Relaxed surfaces of Y3Ni2Si2I (P63/mmc)

Miller indices refer to the conventional cell with roughly a = 4.0 Å, c = 24.5 Å. A slab's termination, or an adsorbate's site, needn't be the most stable one. Unless it was free, the lattice is the bulk crystal's, which may come from another functional.

A (11-22) slab (12 I, 24 Ni, 24 Si and 36 Y atoms), relaxed in r2SCAN:
96
Lattice="7.042 0 0 0 24.3118 0 0 0 27.3253" pbc="T T F"
I 1.162 17.371 7.693
Y 6.996 7.829 8.13
Y 3.407 19.708 8.227
Si 4.713 9.422 8.297
Si 5.764 21.311 8.338
Ni 2.419 9.274 8.512
Ni 1.04 21.378 8.596
Y 3.488 23.14 8.824
Si 1.223 0.77 8.866
Y 0.022 11.202 8.855
Si 2.32 13.077 9.019
Ni 5.958 0.611 9.098
I 5.741 4.911 9.14
Y 3.594 2.251 9.189
Ni 4.63 12.93 9.207
Y 0.045 14.677 9.323
I 4.69 17.008 9.672
Y 3.569 7.345 9.966
Y 7.014 19.321 9.994
Ni 5.872 8.911 10.349
Si 1.161 8.934 10.378
Ni 4.664 20.962 10.414
Si 2.337 20.962 10.453
Y 3.53 10.852 10.726
Y 7.03 22.873 10.697
Ni 2.349 0.497 10.959
Si 4.676 0.466 10.996
Y 0.003 2.14 11.064
Ni 1.187 12.744 11.074
Si 5.921 12.763 11.079
I 2.32 4.551 11.348
Y 3.543 14.386 11.256
I 1.178 16.69 11.789
Y 7 6.89 11.984
Y 3.561 18.987 12.119
Ni 2.338 8.537 12.296
Si 4.677 8.532 12.326
Si 5.883 20.62 12.381
Ni 1.171 20.65 12.388
Y 0.01 10.475 12.699
Y 3.514 22.583 12.707
Ni 5.861 0.215 12.937
Si 1.151 0.255 12.951
Ni 4.715 12.403 13.014
Si 2.377 12.423 13.054
Y 3.488 1.875 13.171
Y 0.046 14.054 13.343
I 5.85 4.209 13.476
I 4.713 16.363 13.849
Y 3.475 6.519 13.983
Y 0.033 18.698 14.154
Si 1.144 8.149 14.271
Ni 5.848 8.169 14.311
Si 2.37 20.318 14.374
Ni 4.702 20.357 14.389
Y 3.511 10.098 14.627
Y 0.007 22.301 14.618
Ni 2.35 24.234 14.938
Si 4.68 24.264 14.944
Ni 1.183 12.036 15.029
Si 5.886 12.04 14.999
Y 7.002 1.585 15.206
Y 3.563 13.682 15.341
I 2.343 3.883 15.536
I 1.201 16.021 15.977
Y 7.02 6.187 16.069
Si 4.642 7.809 16.246
Ni 2.334 7.829 16.251
Y 3.518 18.433 16.261
Si 5.887 20.106 16.329
Ni 1.172 20.075 16.366
Y 7.032 9.72 16.599
Y 3.533 22.012 16.629
Si 2.359 11.639 16.947
Si 1.184 23.923 16.873
Ni 5.899 23.923 16.911
Ni 4.691 11.661 16.976
Y 3.549 1.251 17.332
Y 6.994 13.227 17.36
I 5.873 3.564 17.653
Y 3.476 5.896 18.003
Ni 5.933 7.642 18.118
Y 6.969 18.321 18.136
I 4.822 15.661 18.186
Ni 4.605 19.961 18.227
Si 1.201 7.495 18.307
Y 3.499 9.371 18.471
Si 2.298 19.802 18.459
Y 0.033 21.745 18.501
Ni 2.481 23.506 18.729
Ni 1.102 11.299 18.814
Si 5.85 11.151 19.028
Si 4.799 23.573 18.988
Y 0.114 0.864 19.098
Y 3.567 12.744 19.195
I 2.359 3.202 19.633

A (20-23) slab (12 I, 24 Ni, 24 Si and 36 Y atoms), relaxed in r2SCAN with the first 47 atoms held:
96
Lattice="4.0657 0 0 2.0328 49.0889 0 0 0 28.7675" pbc="T T F"
Y 2.033 30.851 11.893
Ni 4.066 36.485 11.932
Ni 2.033 20.267 11.964
Si 2.033 11.821 12.507
I 4.066 28.25 12.521
Si 2.033 44.679 12.536
Y 2.033 1.23 12.577
Y 2.033 34.354 12.664
Si 4.066 7.799 12.822
Y 4.066 18.389 12.752
Si 2.033 24.03 12.793
I 4.066 40.459 12.808
Ni 4.066 32.223 13.397
Y 2.033 37.858 13.436
Ni 2.033 48.442 13.365
Y 4.066 21.893 13.524
Y 2.033 5.928 13.612
Ni 4.066 11.562 13.651
Ni 4.066 44.432 13.683
I 4.066 3.327 14.24
Si 4.066 35.986 14.226
Si 2.033 19.755 14.255
Y 4.066 25.396 14.296
Y 2.033 9.431 14.384
I 4.066 15.536 14.527
Si 2.033 31.965 14.542
Y 2.033 42.555 14.471
Si 4.066 48.195 14.512
Ni 4.066 7.3 15.116
Ni 2.033 23.519 15.084
Y 2.033 12.934 15.156
Y 2.033 46.058 15.243
Y 4.066 30.093 15.331
Ni 4.066 19.509 15.403
Ni 2.033 35.728 15.371
Si 4.066 11.063 15.945
Y 4.066 0.473 16.015
I 2.033 27.492 15.96
Si 4.066 43.921 15.974
Y 4.066 33.597 16.103
Y 2.033 17.632 16.191
Si 4.066 23.272 16.232
I 2.033 39.701 16.246
Si 2.033 7.041 16.261
Ni 2.033 31.466 16.835
Ni 4.066 47.684 16.803
Y 4.066 37.1 16.875
I 4.066 16.982 7.665
Y 2.033 14.403 8.524
Ni 2.033 24.899 8.525
Si 4.066 12.64 9.185
Si 4.066 24.673 9.394
I 2.033 41.255 9.367
Y 2.033 18.88 9.518
Y 4.066 35.015 9.613
Ni 2.033 0.036 10.241
Ni 2.033 12.208 10.223
Y 2.033 22.623 10.216
Ni 2.033 33.077 10.222
Y 4.066 38.748 10.248
Si 4.066 20.4 10.741
Si 2.033 36.859 10.748
Y 2.033 26.108 10.869
Y 4.066 10.262 11.08
Si 4.066 32.645 11.089
Si 2.033 48.895 11.112
I 2.033 16.223 11.179
Y 4.066 43.155 11.254
Ni 4.066 24.245 11.638
Y 4.066 13.703 11.817
Ni 2.033 8.09 11.936
Y 4.066 46.846 11.925
Ni 2.033 10.771 16.831
Y 2.033 21.106 16.844
Y 4.066 5.159 16.95
Ni 2.033 43.708 17.131
Y 2.033 24.803 17.523
I 2.033 2.64 17.589
Si 2.033 35.215 17.614
Y 4.066 8.6 17.688
Si 4.066 19.057 17.655
Si 4.066 31.077 17.938
Y 4.066 41.851 17.905
Si 2.033 47.554 18.027
Ni 2.033 6.655 18.545
Ni 2.033 18.826 18.527
Ni 4.066 35.091 18.523
Y 2.033 29.308 18.58
Y 4.066 45.333 18.552
Y 4.066 49.074 19.251
I 4.066 26.676 19.404
Si 2.033 43.283 19.376
Si 4.066 6.223 19.582
Y 2.033 4.46 20.245
Ni 4.066 43.06 20.246
I 4.066 1.883 21.103

A (11-20) slab (12 I, 24 Ni, 24 Si and 36 Y atoms), relaxed in r2SCAN:
96
Lattice="7.042 0 0 0 23.9695 0 0 0 25.4642" pbc="T T F"
I 2.135 5.992 7.382
I 4.907 17.977 7.382
Si 4.754 1.9 7.615
Si 4.754 10.085 7.615
Si 2.288 13.885 7.615
Si 2.288 22.069 7.615
Y 0.083 3.441 7.725
Y 0.083 8.544 7.725
Y 6.959 15.426 7.725
Y 6.959 20.528 7.725
Y 0 0 7.844
Y 0 11.985 7.844
Ni 2.445 1.782 7.867
Ni 2.445 10.202 7.867
Ni 4.596 13.767 7.867
Ni 4.596 22.187 7.867
I 5.82 5.992 9.525
I 1.222 17.977 9.525
Y 3.512 3.596 9.569
Y 3.512 8.389 9.569
Y 3.53 15.58 9.569
Y 3.53 20.374 9.569
Y 3.521 0 9.744
Ni 5.874 1.947 9.723
Ni 5.874 10.037 9.723
Y 3.521 11.985 9.744
Ni 1.168 13.932 9.723
Ni 1.168 22.022 9.723
Si 1.157 1.92 9.769
Si 1.157 10.064 9.769
Si 5.885 13.905 9.769
Si 5.885 22.049 9.769
Ni 2.338 1.962 11.722
Si 4.669 2 11.722
Y 7.002 3.64 11.711
I 2.32 5.992 11.683
Y 7.002 8.344 11.711
Ni 2.338 10.023 11.722
Si 4.669 9.985 11.722
Ni 4.704 13.947 11.722
Si 2.373 13.984 11.722
Y 0.04 15.625 11.711
I 4.722 17.977 11.683
Y 0.04 20.329 11.711
Si 2.373 21.97 11.722
Ni 4.704 22.008 11.722
Y 0 0 11.772
Y 0 11.985 11.772
Y 3.521 0 13.692
Si 1.148 2 13.743
Ni 5.859 1.962 13.742
Si 1.148 9.985 13.743
Ni 5.859 10.023 13.742
Y 3.521 11.985 13.692
Ni 1.183 13.947 13.742
Si 5.894 13.984 13.743
Ni 1.183 22.008 13.742
Si 5.894 21.97 13.743
Y 3.481 3.64 13.753
I 5.841 5.992 13.781
Y 3.481 8.344 13.753
Y 3.561 15.625 13.753
I 1.201 17.977 13.781
Y 3.561 20.329 13.753
Y 0 0 15.721
Ni 2.353 1.947 15.741
Si 4.678 1.92 15.695
Ni 2.353 10.037 15.741
Si 4.678 10.064 15.695
Y 0 11.985 15.721
Si 2.364 13.905 15.695
Ni 4.689 13.932 15.741
Si 2.364 22.049 15.695
Ni 4.689 22.022 15.741
Y 7.033 3.596 15.895
I 2.299 5.992 15.94
Y 7.033 8.389 15.895
Y 0.009 15.58 15.895
I 4.743 17.977 15.94
Y 0.009 20.374 15.895
Y 3.521 0 17.62
Ni 5.966 1.782 17.597
Ni 5.966 10.202 17.597
Y 3.521 11.985 17.62
Ni 1.076 13.767 17.597
Ni 1.076 22.187 17.597
Y 3.604 3.441 17.739
Y 3.604 8.544 17.739
Y 3.438 15.426 17.739
Y 3.438 20.528 17.739
Si 1.233 1.9 17.849
Si 1.233 10.085 17.849
Si 5.809 13.885 17.849
Si 5.809 22.069 17.849
I 5.656 5.992 18.083
I 1.386 17.977 18.083

A (11-21) slab (12 I, 24 Ni, 24 Si and 36 Y atoms), relaxed in r2SCAN with the first 34 atoms held:
96
Lattice="7.042 0 0 3.521 24.0555 0 0 0 27.2502" pbc="T T F"
I 2.347 5.627 11.498
Y 7.042 8.024 11.701
Ni 2.347 9.682 11.842
Si 4.695 9.675 11.841
Y 7.042 11.598 12.004
Si 2.347 13.521 12.167
Ni 4.695 13.515 12.167
Y 7.042 15.173 12.307
I 4.695 17.569 12.511
Y 7.042 19.966 12.714
Ni 4.695 21.623 12.855
Si 9.389 21.617 12.854
Y 7.042 23.54 13.017
Si 1.174 1.408 13.18
Ni 5.868 1.401 13.18
Y 3.521 3.059 13.32
I 5.868 5.456 13.523
Y 3.521 7.852 13.727
Ni 5.868 9.51 13.867
Si 8.216 9.504 13.867
Y 3.521 11.426 14.03
Si 5.868 13.349 14.193
Ni 8.216 13.343 14.192
Y 3.521 15.001 14.333
I 8.216 17.397 14.536
Y 3.521 19.794 14.739
Si 5.868 21.445 14.88
Ni 8.216 21.452 14.88
Y 3.521 23.368 15.043
Ni 2.347 1.23 15.205
Si 4.695 1.236 15.206
Y 7.042 2.887 15.346
I 2.347 5.284 15.549
Y 7.042 7.68 15.752
Y 7.007 8.512 7.748
Si 4.713 10.103 7.743
Ni 2.423 9.976 7.973
Y 7.058 11.931 8.116
Si 2.263 13.904 8.076
I 4.869 17.936 8.209
Ni 4.57 13.705 8.303
Y 6.924 15.389 8.322
Y 6.941 20.425 8.748
Si 9.311 21.969 8.754
Ni 4.575 22.062 9.01
Si 1.238 1.756 9.078
I 5.773 5.777 9.122
Y 7.036 23.866 9.133
Ni 5.974 1.606 9.312
Y 3.603 3.246 9.326
Y 3.578 8.229 9.651
Ni 5.882 9.845 9.841
Si 8.214 9.842 9.865
Y 3.503 11.783 9.996
Si 5.862 13.664 10.199
Ni 8.19 13.693 10.173
Y 3.508 15.36 10.194
I 8.233 17.753 10.35
Y 3.505 20.144 10.596
Si 5.865 21.795 10.889
Ni 8.193 21.781 10.858
Y 3.519 23.708 11.009
Ni 2.368 1.572 11.181
Si 4.698 1.566 11.212
Y 7.069 3.226 11.222
Ni 2.352 9.325 15.854
Si 4.662 9.295 15.86
Y 7.015 11.244 16.047
Si 2.339 13.158 16.159
Ni 4.666 13.184 16.186
Y 7.024 14.82 16.455
I 4.717 17.216 16.705
Y 7.03 19.62 16.858
Ni 4.676 21.28 16.875
Si 9.392 21.298 16.851
Y 7.051 23.215 17.062
Si 1.197 1.078 17.174
Ni 5.909 1.082 17.194
Y 3.562 2.765 17.48
I 5.884 5.12 17.619
Ni 5.955 9.233 17.721
Y 3.487 7.521 17.759
Si 8.258 9.17 17.924
Y 3.517 11.06 17.916
Ni 8.084 12.887 18.033
Si 5.775 13.002 18.286
Y 3.4 14.525 18.307
Y 3.418 19.593 18.737
Ni 8.102 21.249 18.745
I 8.397 17.035 18.839
Y 3.546 23.07 18.929
Ni 2.498 0.828 19.044
Si 5.793 21.104 18.974
Si 4.813 0.907 19.289
Y 7.166 2.524 19.275
I 2.37 4.899 19.621
